Relaxed crystal structures

Ba2Bi2O2S3 (C2/m), relaxed in r2SCAN+rVV10:
{"group": "C2/m", "cell": {"a": 13.59, "b": 4.06, "c": 9.698, "beta": 124.8}, "sites": [["Ba", "4i", 0.0911, 0, 0.3905], ["Bi", "4i", 0.3139, 0, 0.8697], ["O", "4i", 0.3146, 0, 0.6572], ["S", "2a", 0, 0, 0], ["S", "4i", 0.3581, 0, 0.2723]]}

Ba2Bi2O2Se3 (C2/m), relaxed in r2SCAN+rVV10:
{"group": "C2/m", "cell": {"a": 13.907, "b": 4.18, "c": 9.782, "beta": 123.62}, "sites": [["Ba", "4i", 0.0989, 0, 0.3963], ["Bi", "4i", 0.3135, 0, 0.8668], ["O", "4i", 0.3139, 0, 0.6544], ["Se", "2a", 0, 0, 0], ["Se", "4i", 0.3611, 0, 0.271]]}

Bi2Th3O7Se2 (P-3m1), relaxed in r2SCAN+rVV10:
{"group": "P-3m1", "cell": {"a": 3.977, "c": 36.556}, "sites": [["Th", "2d", "1/3", "2/3", 0.0438], ["Th", "2c", 0, 0, 0.1315], ["Th", "2d", "1/3", "2/3", 0.7808], ["Bi", "2d", "1/3", "2/3", 0.3042], ["Bi", "2d", "1/3", "2/3", 0.5864], ["O", "2d", "1/3", "2/3", 0.978], ["O", "2c", 0, 0, 0.0656], ["O", "2d", "1/3", "2/3", 0.1097], ["O", "2d", "1/3", "2/3", 0.8466], ["O", "2c", 0, 0, 0.1973], ["O", "2d", "1/3", "2/3", 0.2405], ["O", "2d", "1/3", "2/3", 0.7143], ["Se", "2c", 0, 0, 0.3588], ["Se", "2d", "1/3", "2/3", 0.4583]]}

Bi2Th3O7Se2 (R-3m), relaxed in r2SCAN+rVV10:
{"group": "R-3m", "cell": {"a": 3.976, "c": 111.492}, "sites": [["Th", "6c", 0, 0, 0.3477], ["Th", "6c", 0, 0, 0.0431], ["Th", "6c", 0, 0, 0.7386], ["Bi", "6c", 0, 0, 0.4331], ["Bi", "6c", 0, 0, 0.8023], ["O", "6c", 0, 0, 0.6739], ["O", "6c", 0, 0, 0.0215], ["O", "6c", 0, 0, 0.3693], ["O", "6c", 0, 0, 0.717], ["O", "6c", 0, 0, 0.0647], ["O", "6c", 0, 0, 0.4122], ["O", "6c", 0, 0, 0.7604], ["Se", "6c", 0, 0, 0.1177], ["Se", "6c", 0, 0, 0.4836]]}

Bi2Th3O7Se2 (R-3m), relaxed in r2SCAN+rVV10:
{"group": "R-3m", "cell": {"a": 3.978, "c": 109.223}, "sites": [["Th", "6c", 0, 0, 0.6813], ["Th", "6c", 0, 0, 0.044], ["Th", "6c", 0, 0, 0.4067], ["Bi", "6c", 0, 0, 0.7684], ["Bi", "6c", 0, 0, 0.4717], ["O", "6c", 0, 0, 0.3407], ["O", "6c", 0, 0, 0.022], ["O", "6c", 0, 0, 0.7034], ["O", "6c", 0, 0, 0.3846], ["O", "6c", 0, 0, 0.066], ["O", "6c", 0, 0, 0.7471], ["O", "6c", 0, 0, 0.4289], ["Se", "6c", 0, 0, 0.1201], ["Se", "6c", 0, 0, 0.82]]}

Bi2Th3O7Te2 (P-3m1), relaxed in r2SCAN+rVV10:
{"group": "P-3m1", "cell": {"a": 4.017, "c": 37.907}, "sites": [["Th", "2d", "1/3", "2/3", 0.0419], ["Th", "2c", 0, 0, 0.1256], ["Th", "2d", "1/3", "2/3", 0.7907], ["Bi", "2d", "1/3", "2/3", 0.2906], ["Bi", "2d", "1/3", "2/3", 0.5931], ["O", "2d", "1/3", "2/3", 0.9788], ["O", "2c", 0, 0, 0.0625], ["O", "2d", "1/3", "2/3", 0.1049], ["O", "2d", "1/3", "2/3", 0.8537], ["O", "2c", 0, 0, 0.1886], ["O", "2d", "1/3", "2/3", 0.2294], ["O", "2d", "1/3", "2/3", 0.7268], ["Te", "2c", 0, 0, 0.3487], ["Te", "2d", "1/3", "2/3", 0.4567]]}

Bi2Th3O7Se2 (P-3m1), relaxed in r2SCAN:
{"group": "P-3m1", "cell": {"a": 3.991, "c": 36.902}, "sites": [["Th", "2d", "1/3", "2/3", 0.0435], ["Th", "2c", 0, 0, 0.1305], ["Th", "2d", "1/3", "2/3", 0.7825], ["Bi", "2d", "1/3", "2/3", 0.3018], ["Bi", "2d", "1/3", "2/3", 0.5893], ["O", "2d", "1/3", "2/3", 0.9781], ["O", "2c", 0, 0, 0.0651], ["O", "2d", "1/3", "2/3", 0.1089], ["O", "2d", "1/3", "2/3", 0.8478], ["O", "2c", 0, 0, 0.1958], ["O", "2d", "1/3", "2/3", 0.2386], ["O", "2d", "1/3", "2/3", 0.7165], ["Se", "2c", 0, 0, 0.3562], ["Se", "2d", "1/3", "2/3", 0.4549]]}

Bi2Th3O7Se2 (P4/nmm), relaxed in r2SCAN+rVV10:
{"group": "P4/nmm", "origin": 2, "cell": {"a": 3.975, "c": 31.614}, "sites": [["Th", "2c", 0.25, 0.25, 0.044], ["Th", "2c", 0.25, 0.25, 0.8679], ["Th", "2c", 0.25, 0.25, 0.2201], ["Bi", "2c", 0.25, 0.25, 0.6966], ["Bi", "2c", 0.25, 0.25, 0.4347], ["O", "2a", 0.75, 0.25, 0], ["O", "4f", 0.75, 0.25, 0.088], ["O", "4f", 0.75, 0.25, 0.1761], ["O", "4f", 0.75, 0.25, 0.2639], ["Se", "2c", 0.25, 0.25, 0.3511], ["Se", "2c", 0.25, 0.25, 0.5453]]}

Bi2Th3O7Se2 (P4/nmm), relaxed in r2SCAN+rVV10:
{"group": "P4/nmm", "origin": 2, "cell": {"a": 3.974, "c": 63.199}, "sites": [["Th", "2c", 0.25, 0.25, 0.022], ["Th", "2c", 0.25, 0.25, 0.9339], ["Th", "2c", 0.25, 0.25, 0.1101], ["Th", "2c", 0.25, 0.25, 0.8459], ["Th", "2c", 0.25, 0.25, 0.1982], ["Th", "2c", 0.25, 0.25, 0.7578], ["Bi", "2c", 0.25, 0.25, 0.2839], ["Bi", "2c", 0.25, 0.25, 0.6504], ["Bi", "2c", 0.25, 0.25, 0.4149], ["Bi", "2c", 0.25, 0.25, 0.5197], ["O", "2a", 0.75, 0.25, 0], ["O", "2b", 0.75, 0.25, 0.5], ["O", "4f", 0.75, 0.25, 0.044], ["O", "4f", 0.75, 0.25, 0.0881], ["O", "4f", 0.75, 0.25, 0.1321], ["O", "4f", 0.75, 0.25, 0.1762], ["O", "4f", 0.75, 0.25, 0.2202], ["O", "4f", 0.75, 0.25, 0.2641], ["Se", "2c", 0.25, 0.25, 0.6922], ["Se", "2c", 0.25, 0.25, 0.3596], ["Se", "2c", 0.25, 0.25, 0.5951], ["Se", "2c", 0.25, 0.25, 0.4567]]}

Bi2Th3O7Se2 (P-3m1), relaxed in r2SCAN+rVV10:
{"group": "P-3m1", "cell": {"a": 3.978, "c": 73.078}, "sites": [["Th", "2d", "1/3", "2/3", 0.0219], ["Th", "2c", 0, 0, 0.0658], ["Th", "2d", "1/3", "2/3", 0.8904], ["Th", "2d", "1/3", "2/3", 0.1535], ["Th", "2c", 0, 0, 0.1973], ["Th", "2d", "1/3", "2/3", 0.7588], ["Bi", "2d", "1/3", "2/3", 0.2837], ["Bi", "2d", "1/3", "2/3", 0.6616], ["Bi", "2d", "1/3", "2/3", 0.5204], ["Bi", "2d", "1/3", "2/3", 0.4248], ["O", "2d", "1/3", "2/3", 0.989], ["O", "2c", 0, 0, 0.0328], ["O", "2d", "1/3", "2/3", 0.0549], ["O", "2d", "1/3", "2/3", 0.9233], ["O", "2c", 0, 0, 0.0987], ["O", "2d", "1/3", "2/3", 0.1205], ["O", "2d", "1/3", "2/3", 0.8574], ["O", "2c", 0, 0, 0.1644], ["O", "2d", "1/3", "2/3", 0.1864], ["O", "2d", "1/3", "2/3", 0.7917], ["O", "2c", 0, 0, 0.2303], ["O", "2d", "1/3", "2/3", 0.2519], ["O", "2d", "1/3", "2/3", 0.7255], ["O", "2d", "1/3", "2/3", 0.4887], ["Se", "2c", 0, 0, 0.311], ["Se", "2d", "1/3", "2/3", 0.3608], ["Se", "2c", 0, 0, 0.4522], ["Se", "2d", "1/3", "2/3", 0.5976]]}
